Relaxed structures from a DFT study of an O vacancy in a stack of amorphous Al2O3 between Mo(110) electrodes with 6.2 more O per nm²

They can include metastable forms and reference structures, such as a clean host or a free molecule. Learned potentials proposed many of the starting structures, and made any amorphous part.

A periodic cell (Al66Mo80O112), relaxed in HSE06:
258
Lattice="10.3305 0 0 -0.961 10.8722 0 -0.2995 -0.2662 28.168" pbc="T T T"
Mo 1.627 2.455 0.042
Mo 6.522 3.821 0.028
Mo 0.98 7.795 0.026
Mo 6.914 1.15 0.146
Mo 4.265 1.685 0.132
Mo 9.413 2.955 0.055
Mo 1.053 5.288 0.132
Mo 8.82 5.845 0.055
Mo 3.462 9.91 0.101
Mo 0.84 10.621 0.144
Mo 3.613 7.246 0.218
Mo 2.964 0.711 2.218
Mo 7.952 2.016 2.231
Mo 2.701 3.43 2.184
Mo 7.704 4.799 2.206
Mo 2.443 6.134 2.228
Mo 7.468 7.524 2.196
Mo 4.848 8.167 2.217
Mo -0.428 9.573 2.153
Mo 7.279 10.174 2.157
Mo 0.309 1.399 2.272
Mo 5.333 2.729 2.262
Mo 0.012 4.078 2.26
Mo 5.079 5.429 2.253
Mo -0.207 6.887 2.252
Mo 2.161 8.868 2.296
Mo 4.629 10.819 2.265
Mo 9.419 0.375 4.418
Mo 1.507 2.405 4.449
Mo 3.909 4.442 4.434
Mo 6.304 6.491 4.42
Mo 1.011 7.856 4.411
Mo 8.678 8.55 4.449
Mo 6.825 1.05 4.471
Mo 4.159 1.713 4.471
Mo 9.185 3.119 4.46
Mo 6.556 3.741 4.462
Mo 1.25 5.157 4.462
Mo 8.93 5.81 4.474
Mo 3.655 7.168 4.458
Mo 6.06 9.215 4.465
Mo 3.442 9.875 4.464
Mo 0.763 10.556 4.463
Mo 2.7 3.406 6.645
Mo 5.077 5.424 6.625
Mo 2.436 6.115 6.644
Mo 7.493 7.554 6.607
Mo -0.444 9.564 6.606
Mo 2.979 0.668 6.705
Mo 0.297 1.412 6.655
Mo 7.99 2.023 6.697
Mo 5.384 2.683 6.68
Mo 0.031 4.098 6.699
Mo 7.712 4.801 6.675
Mo -0.236 6.848 6.714
Mo 4.87 8.13 6.693
Mo 2.212 8.825 6.715
Mo 7.243 10.237 6.721
Mo 4.665 10.799 6.779
Mo 8.813 5.942 8.735
Mo 9.688 0.483 8.841
Mo 4.202 1.623 8.845
Mo 3.898 4.26 8.834
Mo 1.338 5.119 8.836
Mo 6.117 6.236 8.773
Mo 0.978 7.981 8.783
Mo 0.883 10.551 8.846
Mo 1.585 2.365 8.88
Mo 9.219 3.324 8.879
Mo 6.632 3.57 8.903
Mo 6.025 8.788 8.921
Mo 8.716 8.789 8.881
Mo 3.549 9.704 8.946
Mo 3.567 7.105 9.036
Mo 6.84 1.144 9.138
O 7.496 7.383 10.002
O -0.31 4.974 10.084
O 7.234 10.246 10.085
O 5.007 0.343 10.239
O 2.63 1.114 10.18
O -0.051 2.154 10.242
O 2.302 3.847 10.232
O 4.593 5.691 10.206
O 1.715 6.664 10.196
O 4.514 8.479 10.497
O 6.493 4.164 10.934
O 7.305 1.42 11.406
Al 0.225 6.515 11.351
Al 3.702 0.345 11.578
Al 8.188 -0.072 11.832
Al 2.733 3.219 11.801
Al 5.266 5.133 11.796
Al 7.588 7.22 11.775
Al -0.085 2.146 12.022
Al 7.295 3.044 12.02
O 8.913 6.171 12.11
O 0.438 8.177 12.093
O 9.886 0.418 12.221
O 3.991 2.031 12.157
O 5.908 6.769 12.259
O 8.015 8.876 12.292
Al 4.597 8.126 12.376
O 1.295 10.438 12.351
O 8.983 3.323 12.511
Al -0.395 9.764 12.461
O 3.664 4.583 12.598
O 3.686 9.887 12.608
O 0.873 5.47 12.667
O 3.058 7.288 12.711
Al 2 8.803 12.812
O 1.4 2.714 12.861
O 6.074 3.769 13.298
Al 9.553 4.869 13.338
Al 2.464 5.749 13.362
O 6.562 10.495 13.523
Al 4.684 2.618 13.669
Al 7.751 9.279 14.037
O 5.058 8.543 14.144
Al 4.771 10.409 14.067
O 5.609 1.313 14.299
O -0.836 9.587 14.263
O 8.145 5.339 14.395
O 1.725 8.627 14.532
Al 1.726 3.199 14.748
O 0.06 4.045 14.78
O 3.374 2.465 14.858
Al 6.769 4.298 14.907
O 2.235 5.067 14.993
O 7.406 7.928 15.065
O 7.991 3.034 15.436
O -0.192 6.934 15.424
Al 0.154 8.711 15.478
Al 8.4 6.564 15.589
O 3.704 10.442 15.572
O 5.901 5.824 15.652
Al 5.615 7.679 15.652
Al 2.833 8.99 15.86
Al 4.691 1.434 15.966
O 5.564 3.36 16.085
Al 0.81 5.575 16.101
O 0.972 2.327 16.236
Al 9.606 3.162 16.247
O 3.902 7.685 16.355
O 1.374 9.278 16.797
Al 7.113 2.618 16.919
O 6.344 9.115 17.03
O 9.231 9.118 16.994
O 6.172 1.11 17.087
O -0.436 4.709 17.14
Al 5.579 4.932 17.233
O 8.108 6.642 17.316
O 1.727 6.39 17.432
O 3.487 1.346 17.459
O 8.768 2.123 17.597
Al 1.764 1.723 17.677
Al 7.799 8.342 17.67
O 7.126 4.218 17.803
Al 3.572 6.666 17.787
Al 5.702 10.499 17.923
O 3.886 4.791 17.961
Al 0.228 9.566 18.03
O 5.435 6.623 18.103
Al 8.682 5.233 18.482
O 1.154 0.332 18.616
O 4.2 9.937 18.637
Al 4.155 0.499 18.865
O 1.747 2.957 18.983
Al 1.138 6.796 19.067
O 7.541 0.353 19.319
Al 8.487 1.958 19.335
O 2.968 7.582 19.281
Al 3.093 4.101 19.381
O 0.32 8.526 19.427
O -0.511 6.337 19.496
O 7.593 8.187 19.472
Al 6.283 6.852 19.614
O 9.268 3.772 19.708
O 7.47 5.644 19.902
O 2.156 10.344 19.896
O 5.046 1.414 20.01
O 2.082 5.468 20.033
Al 0.463 3.058 20.199
Al 3.38 9.107 20.18
O -0.346 1.432 20.349
O 7.161 2.737 20.305
Al 9.183 7.846 20.374
Al 1.485 -0.1 20.466
Al 6.467 0.426 20.811
O 4.952 6.666 20.764
Al 7.749 4.296 20.942
Al 3.175 6.557 20.956
Al 5.451 2.833 21.061
O 4.733 9.687 21.196
O -0.835 9.827 21.295
O 2.621 8.094 21.699
O 2.017 0.838 21.818
O 1.088 3.55 21.808
O 6.092 4.401 21.85
Al 9.49 0.493 21.858
O 6.913 10.579 21.946
Al 2.902 3.779 22.135
O 6.034 1.55 22.224
O 9.054 7.533 22.184
O 8.857 4.713 22.307
O 3.458 5.46 22.373
Al 5.303 5.921 22.449
O 8.901 2.121 22.482
Al 5.852 9.225 22.495
O 6.214 7.512 22.74
Al -0.365 3.468 22.846
Al -0.991 9.161 23.129
Al 2.997 0.901 23.223
O 3.658 2.604 23.213
Al 7.358 1.957 23.262
Al 8.906 6.147 23.309
Al 2.202 8.533 23.357
O -0.11 0.135 23.484
O 2.818 10.175 23.69
O 0.5 8.554 23.881
O 5.36 9.282 24.213
O 7.032 3.326 24.33
O 0.007 5.789 24.324
O 5.111 5.839 24.333
O 7.928 9.012 24.34
O 0.134 3.032 24.436
O 7.582 6.156 24.459
O 7.383 0.88 24.649
O 2.503 7.293 24.613
Al 6.618 7.73 24.588
Al 0.471 1.263 24.76
O 2.202 1.333 24.765
O 2.56 4.323 24.927
Al 4.113 10.302 24.973
Al 6.435 4.825 25.107
Al 3.477 5.861 25.09
Al 3.518 2.681 25.197
Al 0.68 7.267 25.239
O 4.827 1.178 25.274
Al 7.507 10.515 25.277
Al 0.814 4.457 25.392
Al 6.291 2.161 25.535
O 5.116 3.584 25.863
O 9.899 0.428 26.009
O 1.193 5.985 26.489
O 6.584 7.764 26.48
O -0.372 8.087 26.498
O 4.137 9.528 26.539
O 4.074 5.918 26.791
O 0.337 3.491 26.895
O 7.04 5.016 26.855
O 7.319 2.332 26.972
O 2.954 2.639 26.997
O 6.772 10.431 26.955
Mo 8.396 7.924 27.917
Mo 5.884 6.402 27.997
Mo 5.679 8.952 28.006
Mo 9.378 0.297 28.09
Mo 3.851 4.256 28.139
